Relaxed surfaces of Zr5Tc4 (I-43m)

Miller indices refer to the conventional cell with roughly a = 13.3 Å. A slab's termination, or an adsorbate's site, needn't be the most stable one. Unless it was free, the lattice is the bulk crystal's, which may come from another functional.

A (110) slab (56 Tc and 70 Zr atoms), relaxed in r2SCAN with the first 63 atoms held:
126
Lattice="11.4359 0 0 -3.812 10.7819 0 0 0 31.9613" pbc="T T F"
Zr 0.031 0.043 12.118
Tc 2.867 0.041 12.133
Tc -0.917 2.716 12.133
Zr 1.936 2.739 12.094
Tc 4.762 2.708 12.147
Tc 0.966 5.392 12.147
Zr 5.718 0 12.169
Tc 8.59 0.001 12.191
Zr 7.624 2.695 12.169
Zr -1.906 5.391 12.169
Zr 3.843 5.434 12.22
Tc 6.679 5.432 12.205
Tc -2.862 8.099 12.191
Zr 0 8.086 12.169
Tc 2.895 8.107 12.205
Zr 5.748 8.129 12.243
Zr 9.378 1.455 14.316
Zr -1.754 9.326 14.316
Zr 3.823 1.384 14.44
Zr 0.031 4.066 14.44
Tc 2.867 4.054 14.45
Tc 6.62 1.338 14.52
Zr 5.718 4.043 14.503
Tc 8.59 4.024 14.513
Tc -0.945 6.687 14.52
Zr 1.906 6.739 14.503
Zr 7.655 6.673 14.515
Tc 4.778 6.757 14.515
Tc 0.93 9.44 14.513
Zr 3.74 9.441 14.515
Tc 0.928 1.312 14.565
Zr 6.924 9.793 15.124
Zr 2.099 0 16.837
Zr 5.627 0 16.837
Tc 8.653 0 16.837
Zr -0.7 1.979 16.837
Tc 4.742 2.684 16.837
Zr 7.552 2.682 16.837
Zr 2.058 2.911 16.837
Zr -1.876 5.305 16.837
Tc 6.707 5.349 16.837
Tc 0.95 5.366 16.837
Zr 3.812 5.391 16.837
Zr 5.566 7.871 16.837
Zr 0.011 8.014 16.837
Tc 2.808 8.106 16.837
Tc -2.884 8.158 16.837
Zr 6.924 9.793 18.551
Tc 0.928 1.312 19.11
Tc 6.62 1.338 19.155
Zr 3.823 1.384 19.235
Zr 5.718 4.043 19.172
Tc 8.59 4.024 19.162
Zr 0.031 4.066 19.235
Tc 2.867 4.054 19.225
Tc -0.945 6.687 19.155
Zr 1.906 6.739 19.172
Zr 7.655 6.673 19.16
Tc 4.778 6.757 19.16
Tc 0.93 9.44 19.162
Zr 3.74 9.441 19.16
Zr 9.378 1.455 19.358
Zr -1.754 9.326 19.358
Zr 1.789 2.53 7.382
Zr 5.803 5.308 7.437
Zr 3.07 7.24 7.437
Zr 5.887 8.326 7.5
Zr 0.025 0.036 7.559
Zr 5.711 0.002 7.616
Tc 8.615 -0.001 7.643
Zr 7.693 2.563 7.608
Tc 10.484 2.671 7.591
Zr -1.902 5.385 7.616
Tc -2.873 8.122 7.643
Zr -0.148 8.108 7.608
Tc -0.977 10.775 7.591
Tc 4.839 2.757 7.706
Tc 0.987 5.482 7.706
Zr 3.102 4.386 9.177
Tc 4.725 6.682 9.654
Zr 3.824 1.329 9.827
Tc 6.699 1.296 9.809
Tc 0.987 1.396 9.779
Zr -0.022 4.048 9.827
Tc 8.586 4.048 9.781
Tc -1.011 6.748 9.809
Tc 0.955 9.445 9.781
Zr 9.562 1.337 9.865
Zr 7.608 6.761 9.86
Zr 3.838 9.427 9.86
Tc 6.665 9.426 9.857
Zr -1.927 9.461 9.865
Zr 5.866 3.934 10.022
Zr 1.754 6.842 10.022
Zr 5.733 8.107 21.444
Tc 8.593 0.011 21.514
Zr 1.925 2.722 21.541
Zr 7.592 2.728 21.512
Zr 3.83 5.417 21.521
Tc 6.68 5.425 21.502
Zr 9.511 5.425 21.465
Tc -2.854 8.105 21.514
Zr 0.042 8.067 21.512
Tc 2.888 8.106 21.502
Zr 1.945 10.775 21.465
Zr 0.034 0.048 21.567
Tc 2.887 0.006 21.565
Tc -0.957 2.724 21.565
Tc 4.765 2.714 21.578
Tc 0.97 5.397 21.578
Tc 6.737 1.367 23.742
Tc 8.519 4.092 23.727
Tc 4.741 6.705 23.71
Tc -0.957 6.807 23.742
Zr 7.606 6.787 23.732
Tc 1.018 9.396 23.727
Zr 3.864 9.433 23.732
Tc 6.705 9.482 23.667
Zr 3.997 1.193 23.761
Zr 9.502 1.376 23.767
Tc 1.106 1.564 23.783
Zr 5.825 4.059 23.772
Zr -0.207 4.166 23.761
Zr 1.885 6.845 23.772
Zr -1.87 9.417 23.767
Zr 2.734 3.866 24.269

A (211) slab (56 Tc and 70 Zr atoms), relaxed in r2SCAN with the first 48 atoms held:
126
Lattice="11.4359 0 0 0 18.6748 0 0 0 25.638" pbc="T T F"
Zr 1.906 2.334 11.328
Tc 4.778 2.322 11.346
Zr 7.655 2.322 11.262
Tc 10.491 2.317 11.276
Tc 10.432 7.02 11.318
Tc 4.74 7.065 11.292
Tc 4.74 11.61 11.292
Tc 10.432 11.655 11.318
Zr 1.906 16.34 11.328
Tc 4.778 16.353 11.346
Zr 7.655 16.352 11.262
Tc 10.491 16.358 11.276
Zr 1.754 6.816 11.435
Zr 7.635 6.94 11.364
Zr 7.635 11.735 11.364
Zr 1.754 11.858 11.435
Zr 3.112 9.337 11.958
Zr 5.566 0 12.46
Zr 0.011 0 12.603
Tc 2.808 0 12.695
Tc 8.552 0 12.747
Tc 2.895 4.633 12.696
Zr 5.748 4.594 12.718
Tc 8.574 4.647 12.688
Zr 0 4.669 12.675
Tc 8.554 9.337 12.664
Zr 11.364 9.337 12.662
Zr 0 14.006 12.675
Tc 2.895 14.042 12.696
Tc 8.574 14.028 12.688
Zr 5.748 14.081 12.718
Zr 5.87 9.337 12.891
Zr 9.682 2.521 13.915
Zr 9.682 16.154 13.915
Tc 0.93 2.325 14.029
Zr 3.74 2.322 14.03
Zr 3.843 6.94 14.046
Tc 6.679 6.95 14.034
Tc 0.966 7.013 14.003
Zr 9.53 7.003 14.023
Tc 0.966 11.662 14.003
Zr 3.843 11.735 14.046
Tc 6.679 11.725 14.034
Zr 9.53 11.672 14.023
Tc 0.93 16.35 14.029
Zr 3.74 16.352 14.03
Zr 6.924 1.713 14.382
Zr 6.924 16.961 14.382
Zr 2.085 0 7.621
Zr 6.053 6.405 8.51
Zr 6.053 12.27 8.51
Zr 11.387 2.387 8.743
Zr 11.387 16.287 8.743
Tc 2.759 2.21 8.758
Zr 5.643 2.241 8.755
Zr 5.643 16.434 8.755
Tc 2.759 16.465 8.758
Tc 8.559 2.369 8.855
Zr 11.351 7.03 8.862
Tc 8.417 7.1 8.902
Tc 8.417 11.575 8.902
Zr 11.351 11.645 8.862
Tc 8.559 16.306 8.855
Zr 3.324 7.81 9.13
Zr 3.324 10.864 9.13
Zr 6.203 9.337 9.734
Tc 6.643 0 9.928
Zr 9.494 0 9.913
Tc 0.906 0 9.957
Zr 3.78 0 10.048
Tc 6.65 4.58 10.029
Zr 9.489 4.646 9.994
Tc 0.883 4.706 9.988
Tc 0.883 13.969 9.988
Zr 9.489 14.029 9.994
Tc 6.65 14.095 10.029
Zr 3.809 4.643 10.065
Tc 1.029 9.337 10.088
Zr 9.412 9.337 10.068
Zr 3.809 14.032 10.065
Zr 1.838 0 15.315
Zr 1.885 4.672 15.348
Zr 1.935 9.337 15.257
Zr 1.885 14.003 15.348
Tc 4.724 4.661 15.389
Zr 7.595 4.712 15.367
Tc 10.455 4.711 15.399
Tc 4.768 9.337 15.409
Zr 7.685 9.337 15.392
Tc 10.499 9.337 15.382
Tc 4.724 14.014 15.389
Zr 7.595 13.962 15.367
Tc 10.455 13.964 15.399
Tc 4.856 0 15.522
Zr 9.874 0 15.511
Tc 8.461 2.319 16.561
Tc 8.461 16.356 16.561
Zr 0.03 2.428 16.736
Tc 2.795 2.363 16.744
Zr 0.059 7.021 16.656
Tc 2.892 7.046 16.681
Zr 5.776 7.011 16.7
Tc 8.644 7.016 16.721
Tc 2.892 11.629 16.681
Zr 0.059 11.654 16.656
Zr 5.776 11.663 16.7
Tc 8.644 11.658 16.721
Zr 0.03 16.246 16.736
Tc 2.795 16.312 16.744
Zr 5.517 2.508 16.865
Zr 5.517 16.167 16.865
Zr 7.388 0 17.253
Tc 1.086 9.337 17.744
Tc 1.154 0 17.787
Tc 0.868 4.658 17.801
Tc 6.576 4.691 17.809
Tc 6.885 9.337 17.82
Tc 0.868 14.017 17.801
Tc 6.576 13.983 17.809
Zr 3.758 4.813 17.94
Zr 9.568 4.829 17.91
Zr 3.785 9.337 17.866
Zr 9.582 9.337 17.921
Zr 9.568 13.846 17.91
Zr 3.758 13.862 17.94
Zr 3.493 0 18.007

A (100) slab (56 Tc and 70 Zr atoms), relaxed in r2SCAN:
126
Lattice="13.2051 0 0 0 13.2051 0 0 0 28.3105" pbc="T T F"
Zr 0 0 7.824
Zr 9.877 0.085 7.811
Zr 3.298 3.277 7.804
Zr 13.097 3.292 7.809
Zr 0.108 9.913 7.809
Zr 9.907 9.928 7.804
Zr 3.328 13.12 7.811
Zr 0 6.603 7.86
Tc 1.668 1.649 9.213
Tc 4.789 1.621 9.168
Tc 11.6 1.596 9.24
Tc 1.635 4.829 9.214
Tc 11.57 8.376 9.214
Tc 1.605 11.609 9.24
Tc 8.416 11.584 9.168
Tc 11.537 11.556 9.213
Tc 8.378 1.54 9.34
Tc 11.737 4.951 9.273
Tc 1.468 8.254 9.273
Tc 4.827 11.665 9.34
Tc 4.98 4.976 9.466
Zr 7.739 5.499 9.508
Zr 5.467 7.706 9.508
Tc 8.225 8.229 9.466
Zr 6.651 3.013 10.711
Zr 6.554 10.192 10.711
Zr 6.603 0 10.779
Zr 9.968 3.267 10.836
Zr 3.02 6.621 10.767
Zr 10.185 6.584 10.767
Zr 3.237 9.938 10.836
Zr 0 0 10.938
Zr 3.279 3.272 10.915
Zr 9.926 9.933 10.915
Zr 3.276 0.009 10.961
Zr 0.028 3.286 10.986
Zr 0 6.603 10.988
Zr 13.177 9.919 10.986
Zr 9.929 13.196 10.961
Zr 5.417 5.39 11.959
Zr 7.788 7.815 11.959
Tc 8.256 4.96 12.309
Tc 4.949 8.245 12.309
Tc 8.316 1.642 12.503
Tc 4.982 1.667 12.474
Tc 1.672 4.969 12.541
Tc 11.533 8.236 12.541
Tc 8.223 11.538 12.474
Tc 4.889 11.563 12.503
Tc 11.587 1.638 12.58
Tc 1.688 1.681 12.586
Tc 11.569 4.904 12.562
Tc 1.636 8.301 12.562
Tc 11.517 11.524 12.586
Tc 1.618 11.567 12.58
Zr 0 0 13.995
Zr 6.603 0 14.076
Zr 6.676 3.264 14.075
Zr 9.969 3.256 14.147
Zr 9.931 6.55 14.114
Zr 3.274 6.655 14.114
Zr 3.236 9.949 14.147
Zr 6.529 9.941 14.075
Zr 3.329 0.053 14.196
Zr 0.074 3.339 14.235
Zr 3.366 3.347 14.163
Zr 0 6.603 14.235
Zr 9.839 9.859 14.163
Zr 13.131 9.866 14.235
Zr 9.876 13.152 14.196
Zr 6.603 6.603 14.316
Tc 4.967 1.699 15.748
Tc 8.29 4.922 15.724
Tc 4.984 4.965 15.73
Tc 8.221 8.24 15.73
Tc 4.915 8.283 15.724
Tc 8.238 11.506 15.748
Tc 8.275 1.633 15.769
Tc 11.584 4.936 15.836
Tc 1.714 4.96 15.807
Tc 11.491 8.245 15.807
Tc 1.621 8.269 15.836
Tc 4.93 11.572 15.769
Tc 1.653 1.643 16.001
Tc 11.552 11.563 16.001
Zr 12.02 1.213 16.351
Zr 1.185 11.993 16.351
Zr 6.603 0 17.323
Zr 6.631 3.316 17.325
Zr 3.327 6.612 17.35
Zr 9.879 6.593 17.35
Zr 6.574 9.889 17.325
Zr 9.882 3.331 17.396
Zr 6.603 6.603 17.372
Zr 3.323 9.875 17.396
Zr 3.582 0.018 17.544
Zr 3.366 3.336 17.474
Zr 0 6.603 17.531
Zr 9.839 9.87 17.474
Zr 9.623 13.187 17.544
Zr 0.048 3.589 17.6
Zr 13.157 9.616 17.6
Zr 1.136 1.103 18.803
Tc 11.583 1.627 18.844
Tc 1.622 11.578 18.844
Zr 12.069 12.102 18.803
Tc 5.134 1.651 19.038
Tc 1.775 5.063 18.971
Tc 11.43 8.142 18.971
Tc 8.071 11.554 19.038
Tc 8.237 1.773 19.097
Tc 4.997 5.007 19.07
Tc 8.271 4.954 19.098
Tc 11.392 4.981 19.143
Tc 1.814 8.224 19.143
Tc 8.208 8.198 19.07
Tc 4.935 8.252 19.098
Tc 4.968 11.432 19.097
Zr 6.603 0 20.45
Zr 6.495 3.311 20.502
Zr 9.901 3.325 20.507
Zr 3.274 6.518 20.5
Zr 6.603 6.603 20.486
Zr 9.931 6.687 20.5
Zr 3.304 9.88 20.507
Zr 6.71 9.894 20.502

A (110) slab (56 Tc and 70 Zr atoms), relaxed in r2SCAN with the first 65 atoms held:
126
Lattice="11.4359 0 0 -3.812 10.7819 0 0 0 33.116" pbc="T T F"
Zr 9.378 1.455 11.734
Zr -1.754 9.326 11.734
Zr 3.843 5.434 13.831
Tc 6.679 5.432 13.846
Tc 2.895 8.107 13.846
Zr 5.748 8.129 13.808
Zr 0.031 0.043 13.933
Tc 2.867 0.041 13.918
Zr 5.718 0 13.882
Tc 8.59 0.001 13.86
Tc -0.917 2.716 13.918
Tc 4.762 2.708 13.904
Zr 7.624 2.695 13.882
Zr -1.906 5.391 13.882
Tc 0.966 5.392 13.904
Tc -2.862 8.099 13.86
Zr 0 8.086 13.882
Zr 1.936 2.739 13.957
Zr 5.87 3.935 16.03
Zr 1.754 6.846 16.03
Zr 3.843 1.282 16.229
Tc 6.679 1.296 16.234
Zr 9.53 1.348 16.217
Tc 0.966 1.366 16.229
Tc 8.554 4.049 16.226
Zr -0.072 4.05 16.229
Tc -1.004 6.729 16.234
Zr 7.635 6.775 16.154
Zr -1.906 9.434 16.217
Tc 0.966 9.414 16.226
Tc 6.679 9.445 16.163
Zr 3.843 9.457 16.154
Tc 4.74 6.703 16.279
Zr 3.112 4.402 16.837
Zr 0 0 18.551
Zr 1.754 2.48 18.551
Zr 7.635 2.623 18.551
Tc 10.432 2.715 18.551
Tc 4.74 2.767 18.551
Tc 1.029 5.391 18.551
Zr 5.911 5.391 18.551
Zr 9.439 5.391 18.551
Zr 3.112 7.369 18.551
Zr -0.072 8.073 18.551
Tc 8.554 8.075 18.551
Zr 5.87 8.302 18.551
Tc -0.917 10.74 18.551
Zr 1.936 10.696 18.551
Tc 4.762 10.757 18.551
Zr 3.112 4.402 20.264
Tc 4.74 6.703 20.823
Zr 3.843 1.282 20.873
Tc 6.679 1.296 20.868
Zr 9.53 1.348 20.885
Tc 0.966 1.366 20.873
Tc 8.554 4.049 20.875
Zr -0.072 4.05 20.873
Tc -1.004 6.729 20.868
Zr 7.635 6.775 20.948
Zr -1.906 9.434 20.885
Tc 0.966 9.414 20.875
Tc 6.679 9.445 20.938
Zr 3.843 9.457 20.948
Zr 5.87 3.935 21.072
Zr 1.754 6.846 21.072
Zr 7.069 9.996 7.732
Zr 10.746 1.935 9.21
Zr 2.096 2.965 9.174
Zr 5.555 7.856 9.169
Zr -1.758 10.777 9.21
Zr 7.458 2.7 9.274
Tc 6.705 5.319 9.317
Zr 9.512 5.342 9.311
Zr 3.819 5.4 9.301
Zr 0.06 7.931 9.274
Tc 2.78 8.094 9.317
Tc 8.465 8.255 9.319
Zr 1.866 10.748 9.311
Tc 4.961 10.732 9.319
Tc 4.736 2.71 9.356
Tc 0.976 5.369 9.356
Zr 6.928 9.797 10.908
Tc 0.942 1.333 11.427
Tc 6.623 1.331 11.485
Tc 8.584 4.033 11.492
Tc -0.953 6.688 11.485
Zr 7.636 6.702 11.542
Tc 4.78 6.76 11.517
Tc 0.941 9.437 11.492
Zr 3.774 9.433 11.542
Zr 3.802 1.38 11.588
Zr 0.034 4.045 11.588
Tc 2.86 4.045 11.571
Zr 5.711 4.052 11.578
Zr 1.917 6.735 11.578
Zr 0.023 0.032 23.206
Tc 2.867 0.015 23.222
Zr 5.714 0.014 23.19
Tc -0.942 2.708 23.222
Zr 1.922 2.718 23.151
Tc 4.781 2.701 23.23
Zr 7.662 2.67 23.234
Zr -1.891 5.392 23.19
Tc 0.953 5.408 23.23
Zr 3.839 5.43 23.245
Zr -0.037 8.114 23.234
Tc 8.588 0.01 23.276
Tc 6.704 5.413 23.276
Tc -2.853 8.1 23.276
Tc 2.869 8.125 23.276
Zr 5.753 8.136 23.305
Tc 6.722 1.342 25.447
Zr 3.821 1.372 25.445
Zr 9.547 1.437 25.433
Tc 1.041 1.472 25.366
Tc 8.613 4.022 25.437
Zr 0.02 4.06 25.445
Tc 2.872 4.061 25.393
Tc 4.704 6.652 25.405
Tc -0.975 6.785 25.447
Zr -1.828 9.48 25.433
Tc 0.921 9.462 25.437
Zr 5.729 4.033 25.475
Zr 7.709 6.622 25.452
Zr 1.893 6.745 25.475
Zr 3.674 9.476 25.452

A (321) slab (84 Tc and 105 Zr atoms), relaxed in r2SCAN with the first 78 atoms held:
189
Lattice="11.4359 0 0 -3.812 28.5262 0 0 0 25.2965" pbc="T T F"
Tc 0.928 8.096 10.513
Tc 6.62 8.135 10.547
Tc 2.895 15.29 10.519
Tc 8.574 15.287 10.535
Zr 1.936 0.937 10.588
Tc 4.762 0.995 10.568
Zr 7.624 1.019 10.56
Tc 10.519 0.979 10.574
Zr 3.823 8.205 10.607
Zr 0 15.282 10.56
Tc 4.742 22.422 10.567
Zr 7.552 22.424 10.569
Zr -0.7 5.739 10.738
Zr 9.378 8.313 10.701
Zr -0.7 22.955 11.029
Tc 4.742 5.605 11.431
Zr 7.552 5.606 11.429
Zr 9.53 12.735 11.442
Zr 3.843 12.759 11.38
Tc 6.679 12.762 11.395
Zr 5.718 19.866 11.442
Tc 8.59 19.888 11.448
Tc 4.742 26.987 11.446
Zr 7.552 26.985 11.447
Zr 2.058 27.202 11.372
Tc 0.966 12.743 11.462
Zr 0.031 19.808 11.475
Tc 2.867 19.823 11.475
Zr 2.058 5.563 11.654
Zr -0.7 26.321 11.677
Zr 0.031 2.99 12.335
Tc 2.867 3.002 12.325
Zr 5.718 3.056 12.324
Tc 8.59 3.07 12.307
Tc 4.762 10.207 12.341
Zr 7.624 10.188 12.324
Zr -1.906 17.319 12.324
Tc 0.966 17.304 12.34
Zr 3.843 17.32 12.258
Tc 6.679 17.312 12.271
Tc -2.783 24.451 12.324
Zr 2.099 24.451 12.324
Zr 5.627 24.451 12.324
Tc -0.917 10.219 12.352
Zr 1.936 10.253 12.381
Zr 1.754 14.813 12.995
Zr 7.635 14.786 13.135
Tc 0.966 0.488 13.204
Zr 9.53 0.509 13.207
Zr 5.718 7.641 13.207
Tc 8.59 7.635 13.186
Zr 0.031 7.698 13.241
Tc 2.867 7.691 13.228
Tc -1.004 14.769 13.226
Zr 3.823 21.835 13.231
Tc 6.62 21.923 13.2
Tc 0.928 21.972 13.183
Tc 6.679 0.537 13.253
Zr 3.843 0.551 13.259
Tc 4.74 14.759 13.277
Zr -2.058 21.7 13.277
Zr 5.87 12.063 13.948
Tc 6.707 5.102 14.048
Zr 9.56 5.11 14.005
Tc 0.928 26.434 14.042
Tc 0.95 5.099 14.064
Zr 3.812 5.094 14.089
Zr -0.072 12.236 14.098
Tc 8.554 12.234 14.096
Tc -0.917 19.318 14.103
Zr 1.936 19.276 14.117
Tc 4.762 19.333 14.097
Zr 7.624 19.357 14.089
Zr 3.823 26.544 14.137
Tc 6.62 26.474 14.076
Zr -2.058 26.652 14.23
Zr -0.7 24.077 14.267
Zr 3.112 12.767 14.558
Zr -0.477 4.801 7.651
Zr 2.268 9.325 7.951
Zr 0.065 22.866 8.031
Zr -0.016 1.411 8.105
Tc 8.733 1.404 8.129
Zr 5.686 1.516 8.081
Zr 7.504 8.651 8.108
Zr -1.762 15.765 8.146
Zr 3.799 15.753 8.126
Tc 3.097 22.76 8.074
Zr 5.679 22.859 8.078
Tc 2.978 1.385 8.193
Zr -0.558 7.786 8.218
Tc 4.792 8.457 8.186
Tc 1.058 15.712 8.158
Tc -2.566 22.727 8.236
Zr 2.123 6.27 8.717
Zr 0.041 27.529 8.727
Zr 1.845 13.281 8.81
Zr 3.886 20.299 8.754
Zr 5.697 27.49 8.832
Tc 2.794 27.615 8.836
Zr 5.691 6.083 8.854
Tc 8.76 6.218 8.937
Zr 7.619 13.215 8.902
Tc -1.054 13.323 8.885
Tc 4.669 13.302 8.904
Zr -1.858 20.374 8.892
Tc 6.618 20.429 8.933
Tc 0.884 20.453 8.899
Tc -2.881 27.56 8.944
Zr -2.221 25.007 9.31
Tc 0.84 3.648 9.589
Zr 3.767 24.949 9.586
Zr 9.33 3.387 9.661
Zr 3.762 3.48 9.74
Tc 6.518 3.562 9.683
Zr 5.672 10.71 9.683
Tc 8.488 10.697 9.674
Tc -1.008 17.806 9.687
Zr 1.843 17.819 9.677
Tc 4.695 17.807 9.689
Zr 7.571 17.872 9.736
Tc 6.517 24.941 9.692
Zr -0.052 10.743 9.773
Tc 2.807 10.757 9.771
Tc 0.9 24.929 9.778
Zr 2.081 22.218 10.438
Zr 5.731 15.3 10.527
Zr 1.862 2.564 14.902
Zr 7.66 2.575 14.896
Tc 10.476 2.581 14.889
Zr 9.494 9.674 14.933
Zr -0.083 16.767 14.937
Tc 8.543 16.823 14.941
Zr 5.825 16.975 14.856
Zr 7.546 23.959 14.918
Tc 4.769 2.558 15.004
Zr 3.781 9.644 14.969
Tc 6.638 9.636 14.976
Tc 0.911 9.717 14.961
Tc 4.746 23.957 14.955
Zr 2.046 23.909 15.163
Zr 3.028 16.195 15.28
Tc 8.659 0.053 15.817
Tc -0.905 7.138 15.8
Zr 1.954 7.144 15.847
Tc 4.824 7.091 15.839
Zr 7.679 7.111 15.792
Zr 9.473 14.229 15.804
Tc -2.796 21.437 15.838
Zr 5.784 21.399 15.836
Zr 0.03 0.076 15.886
Tc 2.94 0.075 15.891
Zr 5.821 0.075 15.852
Zr 5.901 14.233 15.935
Tc 2.951 21.334 15.874
Zr 0.064 21.37 15.851
Tc 1.028 14.304 16.096
Tc 8.701 4.573 16.537
Tc 4.662 11.783 16.53
Zr 5.775 4.607 16.589
Tc 1.063 18.742 16.582
Tc 6.81 18.819 16.648
Tc -2.789 25.88 16.603
Tc 2.962 26.037 16.627
Tc 2.965 4.486 16.651
Zr 0.018 4.609 16.658
Tc -0.999 11.624 16.653
Zr -1.87 18.873 16.705
Zr 3.865 18.949 16.727
Zr 5.731 26.006 16.69
Zr 0.046 26.058 16.735
Zr 7.636 11.58 16.756
Zr 1.698 11.537 16.856
Zr 9.536 2.145 17.342
Tc 0.772 2.187 17.337
Tc -1.176 16.276 17.337
Tc 4.63 16.275 17.331
Tc 0.675 23.561 17.284
Zr 3.628 2.144 17.386
Zr 5.738 9.045 17.429
Zr -0.072 9.062 17.426
Tc 2.667 9.178 17.358
Tc 8.386 9.226 17.361
Zr -1.877 23.499 17.357
Tc 6.529 23.542 17.353
Zr 7.659 16.498 17.483
Zr 3.978 23.465 17.475
Zr 3.279 14.087 17.653
Zr 1.459 16.656 17.81

A (321) slab (84 Tc and 105 Zr atoms), relaxed in r2SCAN with the first 78 atoms held:
189
Lattice="11.4359 0 0 -3.812 28.5262 0 0 0 27.4362" pbc="T T F"
Zr 2.099 6.113 11.925
Zr 5.627 6.113 11.925
Tc 8.653 6.113 11.925
Tc -0.945 13.19 11.926
Zr 1.906 13.244 11.925
Zr 7.655 13.178 11.935
Tc 4.778 13.258 11.908
Tc 0.95 20.395 11.942
Zr 3.812 20.376 11.925
Tc -2.846 27.492 11.941
Zr 0.031 27.508 11.858
Tc 2.867 27.5 11.871
Zr 5.718 27.507 11.925
Zr -1.876 20.441 11.981
Tc 6.707 20.407 11.952
Zr -2.058 25.001 12.596
Zr 3.823 24.974 12.736
Zr 3.823 3.497 12.831
Tc 0.928 3.633 12.784
Tc 6.62 3.584 12.801
Zr 5.718 10.697 12.807
Tc 8.59 10.676 12.805
Zr 1.906 17.829 12.807
Tc 4.778 17.823 12.786
Tc -0.945 17.879 12.828
Zr 7.655 17.886 12.841
Tc 6.62 24.957 12.827
Zr 9.378 3.362 12.878
Zr 0.031 10.739 12.86
Tc 2.867 10.725 12.854
Tc 0.928 24.947 12.878
Zr 2.058 22.251 13.549
Tc 0.928 8.096 13.643
Tc 2.895 15.29 13.649
Zr 5.748 15.298 13.605
Zr 1.936 0.937 13.718
Tc 4.762 0.995 13.698
Zr 7.624 1.019 13.69
Tc 10.519 0.979 13.703
Tc 6.62 8.135 13.677
Zr 3.823 8.205 13.737
Zr 0 15.282 13.69
Tc 8.574 15.287 13.665
Tc 4.742 22.422 13.697
Zr 7.552 22.424 13.699
Zr 9.378 8.313 13.831
Zr -0.7 5.739 13.868
Zr -0.7 22.955 14.159
Zr 3.843 12.759 14.51
Tc 6.679 12.762 14.525
Zr 2.058 27.202 14.501
Tc 4.742 5.605 14.561
Zr 7.552 5.606 14.558
Tc 0.966 12.743 14.592
Zr 9.53 12.735 14.572
Zr 0.031 19.808 14.605
Tc 2.867 19.823 14.605
Zr 5.718 19.866 14.572
Tc 8.59 19.888 14.578
Tc 4.742 26.987 14.576
Zr 7.552 26.985 14.577
Zr 2.058 5.563 14.784
Zr -0.7 26.321 14.807
Tc 8.59 3.07 15.437
Zr 3.843 17.32 15.388
Tc 6.679 17.312 15.4
Zr 0.031 2.99 15.464
Tc 2.867 3.002 15.455
Zr 5.718 3.056 15.454
Tc -0.917 10.219 15.482
Tc 4.762 10.207 15.471
Zr 7.624 10.188 15.454
Zr 1.936 10.253 15.511
Zr -1.906 17.319 15.454
Tc 0.966 17.304 15.47
Tc -2.783 24.451 15.454
Zr 2.099 24.451 15.454
Zr 5.627 24.451 15.454
Tc -2.664 25.887 7.808
Zr 0.023 25.905 7.787
Zr 5.932 25.916 7.756
Zr -1.912 23.443 8.47
Zr 3.819 23.419 8.521
Tc 6.608 23.518 8.496
Tc 0.897 23.434 8.557
Tc 6.579 27.905 9.335
Zr -1.955 27.973 9.281
Zr 5.668 13.448 9.351
Tc -0.962 20.891 9.449
Zr 1.92 20.872 9.371
Zr 7.677 20.897 9.404
Tc 4.801 20.987 9.394
Tc 0.857 27.906 9.363
Zr 3.811 28.009 9.381
Tc 2.944 13.609 9.513
Zr 0.03 13.737 9.453
Tc 8.546 13.769 9.56
Zr 2.188 3.529 10.011
Tc 4.769 25.474 10.119
Zr 3.81 11.244 10.205
Zr -0.033 18.377 10.241
Zr 5.608 18.573 10.198
Tc -0.912 25.451 10.192
Zr 1.931 25.466 10.153
Zr 7.639 25.463 10.203
Zr 7.477 4.03 10.339
Tc 6.665 11.186 10.279
Zr 9.537 11.242 10.267
Tc 0.934 11.252 10.303
Tc 8.477 18.338 10.287
Tc 2.777 18.4 10.26
Tc 4.749 4.035 10.448
Zr 6.897 15.888 10.505
Zr 10.785 4.79 10.73
Tc 8.508 1.538 11.042
Zr 2.058 8.917 10.996
Tc 0.928 15.769 11.04
Zr 3.694 15.8 11
Tc -2.85 22.909 11.048
Zr 0.025 22.924 11.02
Tc 2.881 22.922 10.989
Zr -0.046 1.463 11.108
Tc 2.81 1.461 11.084
Zr 5.679 1.498 11.053
Zr 7.454 8.658 11.098
Zr 5.732 22.929 11.06
Zr -0.758 8.014 11.248
Tc 4.72 8.749 11.155
Zr -1.759 15.787 11.154
Zr 1.804 14.78 16.116
Zr 7.583 14.778 16.248
Tc 0.863 21.959 16.207
Tc 0.907 0.479 16.329
Zr 3.769 0.547 16.34
Zr 9.483 0.528 16.306
Zr 5.735 7.621 16.315
Zr 0.043 7.713 16.346
Tc 8.592 7.668 16.304
Tc -1.007 14.784 16.33
Zr 3.828 21.782 16.319
Tc 6.613 21.849 16.268
Tc 6.631 0.546 16.358
Tc 2.877 7.684 16.358
Zr -2.126 21.837 16.43
Tc 4.744 14.792 16.487
Zr 9.531 5.132 17.076
Zr 5.868 12.046 17.068
Zr 1.93 19.239 17.137
Tc -0.87 19.337 17.111
Tc 4.8 19.339 17.073
Zr 7.688 19.338 17.129
Tc 0.802 26.498 17.089
Tc 0.928 5.109 17.17
Zr 3.817 5.077 17.224
Tc 6.681 5.113 17.176
Zr -0.065 12.249 17.168
Tc 8.604 12.283 17.205
Tc 6.587 26.619 17.182
Zr 3.793 26.589 17.282
Zr -0.11 24.081 17.4
Zr -2.156 26.531 17.366
Zr 2.906 12.606 17.884
Tc 6.734 9.603 18.002
Tc 1.092 9.736 18.021
Tc 8.558 16.715 17.955
Zr -0.138 16.784 17.997
Zr 5.832 17.078 17.985
Zr 1.94 2.549 18.108
Tc 4.823 2.576 18.099
Zr 7.67 2.596 18.061
Tc 10.517 2.591 18.061
Zr 3.923 9.524 18.06
Zr 9.571 9.684 18.052
Zr 3.022 16.006 18.478
Tc 8.396 0.01 18.725
Zr 9.397 14.291 18.747
Tc 1.04 14.374 18.686
Tc -1.063 28.486 18.683
Zr 11.362 0.12 18.814
Tc -0.952 7.122 18.781
Zr 5.679 14.283 18.832
Zr 5.743 0.193 18.86
Tc 4.835 7.042 18.867
Zr 1.899 7.121 18.922
Zr 7.657 7.131 18.882
Tc 8.575 4.737 19.528
Zr -0.018 4.652 19.62
Tc 2.714 4.761 19.594
Zr 5.775 4.666 19.654
